Relaxed structures from a DFT study of SiBr3Cl adsorbed on Si-terminated tetragonal WSi2(112)

They can include metastable forms and reference structures, such as a clean host or a free molecule. Learned potentials proposed many of the starting structures, and made any amorphous part.

A slab (Br3ClSi61W24), relaxed in rev-vdW-DF2 with the first 48 atoms held:
89
Lattice="12.8777 0 0 -3.2607 9.6582 0 0 0 27.5" pbc="T T F"
Si 3.079 3.092 6
Si 9.518 3.092 6
Si -0.154 6.311 6
Si 6.285 6.311 6
Si 3.051 9.531 6
Si 9.49 9.531 6
Si 5.51 2.3 6.67
Si 11.949 2.3 6.67
Si 2.276 5.519 6.67
Si 8.715 5.519 6.67
Si -0.957 8.739 6.67
Si 5.482 8.739 6.67
W 1.479 1.485 7.322
W 7.918 1.485 7.322
W 4.685 4.705 7.322
W 11.124 4.705 7.322
W 1.451 7.924 7.322
W 7.89 7.924 7.322
Si 3.887 0.671 7.973
Si 10.326 0.671 7.973
Si 0.654 3.89 7.973
Si 7.093 3.89 7.973
Si 3.86 7.109 7.973
Si 10.299 7.109 7.973
Si 3.085 3.098 8.643
Si 9.524 3.098 8.643
Si -0.148 6.317 8.643
Si 6.29 6.317 8.643
Si 3.057 9.537 8.643
Si 9.496 9.537 8.643
W 5.493 2.283 9.294
W 11.932 2.283 9.294
W 2.26 5.503 9.294
W 8.699 5.503 9.294
W -0.973 8.722 9.294
W 5.465 8.722 9.294
Si 1.462 1.468 9.946
Si 7.901 1.468 9.946
Si 4.668 4.688 9.946
Si 11.107 4.688 9.946
Si 1.435 7.907 9.946
Si 7.874 7.907 9.946
Si 3.893 0.676 10.616
Si 10.332 0.676 10.616
Si 0.66 3.896 10.616
Si 7.099 3.896 10.616
Si 3.866 7.115 10.616
Si 10.304 7.115 10.616
W 3.077 3.09 11.271
W 9.516 3.088 11.273
W -0.155 6.307 11.275
W 6.281 6.309 11.271
W 3.049 9.527 11.271
W 9.487 9.53 11.272
Si 5.505 2.3 11.881
Si 11.944 2.297 11.886
Si 2.272 5.516 11.883
Si 8.706 5.52 11.866
Si -0.963 8.743 11.863
Si 5.478 8.737 11.885
Si 1.463 1.457 12.765
Si 7.904 1.453 12.762
Si 4.67 4.675 12.764
Si 11.113 4.672 12.757
Si 1.444 7.892 12.753
Si 7.873 7.895 12.768
W 3.918 0.704 13.178
W 10.356 0.703 13.18
W 0.685 3.922 13.181
W 7.122 3.923 13.177
W 3.889 7.143 13.18
W 10.33 7.144 13.166
Si 9.528 3.044 13.89
Si 3.089 3.05 13.887
Si -0.149 6.262 13.895
Si 6.291 6.273 13.887
Si 3.06 9.489 13.888
Si 9.497 9.486 13.892
Si 8.926 5.428 14.343
Si -0.745 8.639 14.342
Si -0.727 2.209 14.401
Si 5.714 2.212 14.387
Si 2.477 5.433 14.392
Si 5.673 8.66 14.4
Br 8.268 7.607 17.311
Br 10.997 5.174 17.359
Br -1.194 8.702 17.714
Si 10.235 7.085 18.18
Cl 10.056 6.916 20.207

A slab (Br3ClSi61W24), relaxed in rev-vdW-DF2 with the first 48 atoms held:
89
Lattice="12.8777 0 0 -3.2607 9.6582 0 0 0 27.5" pbc="T T F"
Si 3.079 3.092 6
Si 9.518 3.092 6
Si -0.154 6.311 6
Si 6.285 6.311 6
Si 3.051 9.531 6
Si 9.49 9.531 6
Si 5.51 2.3 6.67
Si 11.949 2.3 6.67
Si 2.276 5.519 6.67
Si 8.715 5.519 6.67
Si -0.957 8.739 6.67
Si 5.482 8.739 6.67
W 1.479 1.485 7.322
W 7.918 1.485 7.322
W 4.685 4.705 7.322
W 11.124 4.705 7.322
W 1.451 7.924 7.322
W 7.89 7.924 7.322
Si 3.887 0.671 7.973
Si 10.326 0.671 7.973
Si 0.654 3.89 7.973
Si 7.093 3.89 7.973
Si 3.86 7.109 7.973
Si 10.299 7.109 7.973
Si 3.085 3.098 8.643
Si 9.524 3.098 8.643
Si -0.148 6.317 8.643
Si 6.29 6.317 8.643
Si 3.057 9.537 8.643
Si 9.496 9.537 8.643
W 5.493 2.283 9.294
W 11.932 2.283 9.294
W 2.26 5.503 9.294
W 8.699 5.503 9.294
W -0.973 8.722 9.294
W 5.465 8.722 9.294
Si 1.462 1.468 9.946
Si 7.901 1.468 9.946
Si 4.668 4.688 9.946
Si 11.107 4.688 9.946
Si 1.435 7.907 9.946
Si 7.874 7.907 9.946
Si 3.893 0.676 10.616
Si 10.332 0.676 10.616
Si 0.66 3.896 10.616
Si 7.099 3.896 10.616
Si 3.866 7.115 10.616
Si 10.304 7.115 10.616
W 3.077 3.09 11.27
W 9.517 3.088 11.275
W -0.156 6.308 11.27
W 6.282 6.31 11.273
W 3.05 9.528 11.27
W 9.488 9.53 11.27
Si 5.503 2.298 11.882
Si 11.945 2.298 11.885
Si 2.271 5.518 11.883
Si 8.708 5.521 11.867
Si -0.959 8.739 11.881
Si 5.477 8.738 11.884
Si 1.465 1.457 12.764
Si 7.903 1.455 12.761
Si 4.669 4.675 12.763
Si 11.115 4.676 12.76
Si 1.437 7.895 12.766
Si 7.876 7.897 12.765
W 3.917 0.703 13.179
W 10.357 0.704 13.181
W 0.684 3.923 13.18
W 7.121 3.921 13.17
W 3.89 7.143 13.18
W 10.331 7.146 13.165
Si 9.521 3.049 13.894
Si 3.089 3.053 13.885
Si -0.148 6.277 13.885
Si 6.293 6.268 13.893
Si 3.061 9.493 13.886
Si 9.502 9.492 13.885
Si 8.915 5.437 14.347
Si -0.742 2.225 14.397
Si 5.708 2.22 14.392
Si 2.469 5.44 14.393
Si -0.778 8.665 14.39
Si 5.678 8.655 14.393
Br -1.375 5.503 17.348
Br 9.045 8.19 17.445
Br 7.986 4.741 17.628
Si 9.576 6.181 18.199
Cl 9.722 6.243 20.234

A slab (Br3ClSi61W24), relaxed in rev-vdW-DF2 with the first 48 atoms held:
89
Lattice="12.8777 0 0 -3.2607 9.6582 0 0 0 27.5" pbc="T T F"
Si 3.079 3.092 6
Si 9.518 3.092 6
Si -0.154 6.311 6
Si 6.285 6.311 6
Si 3.051 9.531 6
Si 9.49 9.531 6
Si 5.51 2.3 6.67
Si 11.949 2.3 6.67
Si 2.276 5.519 6.67
Si 8.715 5.519 6.67
Si -0.957 8.739 6.67
Si 5.482 8.739 6.67
W 1.479 1.485 7.322
W 7.918 1.485 7.322
W 4.685 4.705 7.322
W 11.124 4.705 7.322
W 1.451 7.924 7.322
W 7.89 7.924 7.322
Si 3.887 0.671 7.973
Si 10.326 0.671 7.973
Si 0.654 3.89 7.973
Si 7.093 3.89 7.973
Si 3.86 7.109 7.973
Si 10.299 7.109 7.973
Si 3.085 3.098 8.643
Si 9.524 3.098 8.643
Si -0.148 6.317 8.643
Si 6.29 6.317 8.643
Si 3.057 9.537 8.643
Si 9.496 9.537 8.643
W 5.493 2.283 9.294
W 11.932 2.283 9.294
W 2.26 5.503 9.294
W 8.699 5.503 9.294
W -0.973 8.722 9.294
W 5.465 8.722 9.294
Si 1.462 1.468 9.946
Si 7.901 1.468 9.946
Si 4.668 4.688 9.946
Si 11.107 4.688 9.946
Si 1.435 7.907 9.946
Si 7.874 7.907 9.946
Si 3.893 0.676 10.616
Si 10.332 0.676 10.616
Si 0.66 3.896 10.616
Si 7.099 3.896 10.616
Si 3.866 7.115 10.616
Si 10.304 7.115 10.616
W 3.076 3.09 11.27
W 9.516 3.09 11.272
W -0.156 6.31 11.271
W 6.284 6.308 11.271
W 3.049 9.529 11.268
W 9.488 9.528 11.27
Si 5.505 2.298 11.88
Si 11.945 2.3 11.881
Si 2.27 5.519 11.883
Si 8.712 5.517 11.883
Si -0.961 8.737 11.885
Si 5.475 8.74 11.871
Si 1.464 1.456 12.765
Si 7.903 1.457 12.766
Si 4.668 4.675 12.761
Si 11.109 4.675 12.766
Si 1.436 7.897 12.768
Si 7.881 7.894 12.757
W 3.916 0.705 13.173
W 10.358 0.704 13.175
W 0.684 3.923 13.179
W 7.123 3.922 13.179
W 3.89 7.142 13.171
W 10.328 7.142 13.179
Si 3.086 3.056 13.886
Si 9.526 3.052 13.89
Si -0.145 6.277 13.887
Si 6.29 6.266 13.887
Si 3.061 9.492 13.882
Si 9.499 9.493 13.886
Si -0.744 2.224 14.389
Si 5.692 2.222 14.384
Si 2.468 5.446 14.392
Si 8.906 5.441 14.393
Si 5.687 8.648 14.361
Si -0.777 8.672 14.4
Br 1.871 8.666 17.241
Br 7.923 1.298 17.402
Br 5.23 7.399 17.735
Si 3.833 9.059 18.185
Cl 3.603 9.203 20.208

A slab (Br3ClSi61W24), relaxed in rev-vdW-DF2 with the first 48 atoms held:
89
Lattice="12.8777 0 0 -3.2607 9.6582 0 0 0 27.5" pbc="T T F"
Si 3.079 3.092 6
Si 9.518 3.092 6
Si -0.154 6.311 6
Si 6.285 6.311 6
Si 3.051 9.531 6
Si 9.49 9.531 6
Si 5.51 2.3 6.67
Si 11.949 2.3 6.67
Si 2.276 5.519 6.67
Si 8.715 5.519 6.67
Si -0.957 8.739 6.67
Si 5.482 8.739 6.67
W 1.479 1.485 7.322
W 7.918 1.485 7.322
W 4.685 4.705 7.322
W 11.124 4.705 7.322
W 1.451 7.924 7.322
W 7.89 7.924 7.322
Si 3.887 0.671 7.973
Si 10.326 0.671 7.973
Si 0.654 3.89 7.973
Si 7.093 3.89 7.973
Si 3.86 7.109 7.973
Si 10.299 7.109 7.973
Si 3.085 3.098 8.643
Si 9.524 3.098 8.643
Si -0.148 6.317 8.643
Si 6.29 6.317 8.643
Si 3.057 9.537 8.643
Si 9.496 9.537 8.643
W 5.493 2.283 9.294
W 11.932 2.283 9.294
W 2.26 5.503 9.294
W 8.699 5.503 9.294
W -0.973 8.722 9.294
W 5.465 8.722 9.294
Si 1.462 1.468 9.946
Si 7.901 1.468 9.946
Si 4.668 4.688 9.946
Si 11.107 4.688 9.946
Si 1.435 7.907 9.946
Si 7.874 7.907 9.946
Si 3.893 0.676 10.616
Si 10.332 0.676 10.616
Si 0.66 3.896 10.616
Si 7.099 3.896 10.616
Si 3.866 7.115 10.616
Si 10.304 7.115 10.616
W 3.076 3.091 11.27
W 9.516 3.089 11.271
W -0.155 6.308 11.275
W 6.282 6.309 11.27
W 3.05 9.527 11.27
W 9.487 9.529 11.273
Si 5.506 2.3 11.88
Si 11.943 2.299 11.883
Si 2.272 5.517 11.884
Si 8.709 5.518 11.882
Si -0.964 8.741 11.866
Si 5.477 8.737 11.883
Si 1.464 1.458 12.763
Si 7.904 1.455 12.764
Si 4.672 4.676 12.762
Si 11.109 4.674 12.761
Si 1.443 7.894 12.759
Si 7.875 7.894 12.763
W 3.919 0.706 13.167
W 10.356 0.704 13.18
W 0.685 3.923 13.181
W 7.123 3.923 13.179
W 3.89 7.143 13.18
W 10.327 7.142 13.172
Si 3.09 3.05 13.886
Si 9.527 3.052 13.887
Si -0.15 6.266 13.894
Si 6.295 6.272 13.886
Si 3.058 9.493 13.885
Si 9.498 9.486 13.892
Si -0.75 8.651 14.346
Si -0.728 2.213 14.392
Si 5.703 2.217 14.387
Si 2.476 5.433 14.393
Si 8.919 5.436 14.389
Si 5.677 8.657 14.393
Br 1.975 8.366 17.214
Br 3.23 1.717 17.599
Br -1.598 8.116 17.651
Si 0.217 9.266 18.211
Cl 0.463 9.175 20.236

A slab (Br3ClSi61W24), relaxed in rev-vdW-DF2 with the first 48 atoms held:
89
Lattice="12.8777 0 0 -3.2607 9.6582 0 0 0 27.5" pbc="T T F"
Si 3.079 3.092 6
Si 9.518 3.092 6
Si -0.154 6.311 6
Si 6.285 6.311 6
Si 3.051 9.531 6
Si 9.49 9.531 6
Si 5.51 2.3 6.67
Si 11.949 2.3 6.67
Si 2.276 5.519 6.67
Si 8.715 5.519 6.67
Si -0.957 8.739 6.67
Si 5.482 8.739 6.67
W 1.479 1.485 7.322
W 7.918 1.485 7.322
W 4.685 4.705 7.322
W 11.124 4.705 7.322
W 1.451 7.924 7.322
W 7.89 7.924 7.322
Si 3.887 0.671 7.973
Si 10.326 0.671 7.973
Si 0.654 3.89 7.973
Si 7.093 3.89 7.973
Si 3.86 7.109 7.973
Si 10.299 7.109 7.973
Si 3.085 3.098 8.643
Si 9.524 3.098 8.643
Si -0.148 6.317 8.643
Si 6.29 6.317 8.643
Si 3.057 9.537 8.643
Si 9.496 9.537 8.643
W 5.493 2.283 9.294
W 11.932 2.283 9.294
W 2.26 5.503 9.294
W 8.699 5.503 9.294
W -0.973 8.722 9.294
W 5.465 8.722 9.294
Si 1.462 1.468 9.946
Si 7.901 1.468 9.946
Si 4.668 4.688 9.946
Si 11.107 4.688 9.946
Si 1.435 7.907 9.946
Si 7.874 7.907 9.946
Si 3.893 0.676 10.616
Si 10.332 0.676 10.616
Si 0.66 3.896 10.616
Si 7.099 3.896 10.616
Si 3.866 7.115 10.616
Si 10.304 7.115 10.616
W 3.077 3.089 11.27
W 9.516 3.09 11.268
W -0.156 6.309 11.272
W 6.282 6.309 11.27
W 3.049 9.529 11.271
W 9.49 9.528 11.272
Si 5.505 2.298 11.885
Si 11.942 2.301 11.871
Si 2.273 5.519 11.881
Si 8.71 5.518 11.88
Si -0.96 8.736 11.883
Si 5.476 8.738 11.883
Si 1.469 1.455 12.757
Si 7.902 1.458 12.767
Si 4.67 4.675 12.765
Si 11.109 4.677 12.765
Si 1.437 7.895 12.766
Si 7.874 7.894 12.761
W 3.917 0.703 13.179
W 10.356 0.703 13.171
W 0.686 3.923 13.174
W 7.122 3.924 13.173
W 3.889 7.143 13.179
W 10.329 7.141 13.179
Si 3.088 3.055 13.886
Si 9.527 3.053 13.883
Si -0.146 6.272 13.89
Si 6.291 6.275 13.886
Si 3.06 9.496 13.887
Si 9.495 9.486 13.887
Si -0.727 2.211 14.361
Si 5.692 2.231 14.4
Si 2.46 5.445 14.389
Si 8.899 5.44 14.383
Si -0.768 8.662 14.393
Si 5.673 8.666 14.392
Br 8.354 2.281 17.247
Br 11.149 4.569 17.381
Br 11.711 1.013 17.747
Si 10.319 2.681 18.184
Cl 10.092 2.846 20.206
